Relaxed structures from a DFT study of the reaction Ru(C6H6)(chd)* → Ru(C6H6)* + chd* on Ru(0001) precovered with 1.3 chd per nm²

They can include metastable forms and reference structures, such as a clean host or a free molecule. Learned potentials proposed many of the starting structures, and made any amorphous part.

A slab (C12H16Ru100), relaxed in rev-vdW-DF2 with the first 50 atoms held:
128
Lattice="13.5531 0 0 -6.7765 11.7373 0 0 0 27.5" pbc="T T F"
Ru 0 1.565 6
Ru 2.711 1.565 6
Ru 5.421 1.565 6
Ru 8.132 1.565 6
Ru 10.842 1.565 6
Ru -1.355 3.912 6
Ru 1.355 3.912 6
Ru 4.066 3.912 6
Ru 6.777 3.912 6
Ru 9.487 3.912 6
Ru -2.711 6.26 6
Ru 0 6.26 6
Ru 2.711 6.26 6
Ru 5.421 6.26 6
Ru 8.132 6.26 6
Ru -4.066 8.607 6
Ru -1.355 8.607 6
Ru 1.355 8.607 6
Ru 4.066 8.607 6
Ru 6.776 8.607 6
Ru -5.421 10.955 6
Ru -2.711 10.955 6
Ru 0 10.955 6
Ru 2.711 10.955 6
Ru 5.421 10.955 6
Ru 1.355 0.782 8.138
Ru 4.066 0.782 8.138
Ru 6.777 0.782 8.138
Ru 9.487 0.782 8.138
Ru 12.198 0.782 8.138
Ru 0 3.13 8.138
Ru 2.711 3.13 8.138
Ru 5.421 3.13 8.138
Ru 8.132 3.13 8.138
Ru 10.843 3.13 8.138
Ru -1.355 5.477 8.138
Ru 1.355 5.477 8.138
Ru 4.066 5.477 8.138
Ru 6.777 5.477 8.138
Ru 9.487 5.477 8.138
Ru -2.711 7.825 8.138
Ru 0 7.825 8.138
Ru 2.711 7.825 8.138
Ru 5.421 7.825 8.138
Ru 8.132 7.825 8.138
Ru -4.066 10.172 8.138
Ru -1.355 10.172 8.138
Ru 1.355 10.172 8.138
Ru 4.066 10.172 8.138
Ru 6.777 10.172 8.138
Ru -0.004 1.567 10.29
Ru 2.715 1.566 10.275
Ru 5.43 1.563 10.267
Ru 8.135 1.567 10.29
Ru 10.841 1.566 10.269
Ru -1.355 3.911 10.275
Ru 1.352 3.912 10.28
Ru 4.066 3.903 10.277
Ru 6.775 3.914 10.283
Ru 9.488 3.915 10.273
Ru -2.711 6.247 10.287
Ru -0.004 6.263 10.276
Ru 2.708 6.263 10.265
Ru 5.42 6.268 10.276
Ru 8.13 6.258 10.271
Ru -4.068 8.609 10.272
Ru -1.357 8.611 10.276
Ru 1.349 8.601 10.256
Ru 4.062 8.605 10.264
Ru 6.779 8.61 10.254
Ru -5.421 10.952 10.273
Ru -2.719 10.952 10.263
Ru 0.002 10.957 10.272
Ru 2.721 10.957 10.277
Ru 5.422 10.955 10.27
Ru 1.335 0.791 12.344
Ru 6.815 0.809 12.336
Ru 9.481 0.816 12.33
Ru 12.206 0.813 12.333
Ru -0.002 3.133 12.343
Ru 8.127 3.137 12.346
Ru 10.843 3.127 12.341
Ru 2.696 3.159 12.329
Ru 5.444 3.156 12.334
Ru 4.057 5.428 12.323
Ru -1.343 5.468 12.346
Ru 1.336 5.469 12.337
Ru 6.787 5.469 12.338
Ru 9.479 5.475 12.344
Ru -2.723 7.776 12.33
Ru -0.003 7.797 12.33
Ru 8.121 7.803 12.329
Ru 1.357 10.173 12.335
Ru 6.801 10.183 12.328
Ru 4.063 0.817 12.384
Ru 2.71 7.765 12.375
Ru 5.399 7.814 12.384
Ru -4.055 10.101 12.383
Ru -1.38 10.163 12.363
Ru 4.063 10.206 12.392
H 1.621 10.077 14.325
H 1.692 0.653 14.386
C -1.946 10.313 14.448
C 4.997 0.013 14.474
C 3.313 7.52 14.462
C 4.734 7.969 14.457
C 4.921 9.402 14.495
C -3.362 9.844 14.455
C 3.884 0.912 14.567
C 3.822 10.321 14.571
H 6.001 0.415 14.682
H 3.236 6.451 14.724
H -3.418 8.771 14.714
H 5.926 9.787 14.72
H 4.143 1.936 14.86
H 4.091 11.339 14.874
H 5.485 7.363 14.984
H -1.187 9.721 14.979
C 2.549 0.418 15.094
C 2.467 9.845 15.059
H 1.39 7.984 15.38
C 2.427 8.355 15.39
H -5.277 10.278 15.411
C -4.243 10.66 15.406
H 2.16 10.452 15.931
H 2.27 1.006 15.988
H 2.808 8.226 16.425
H -3.844 10.518 16.432
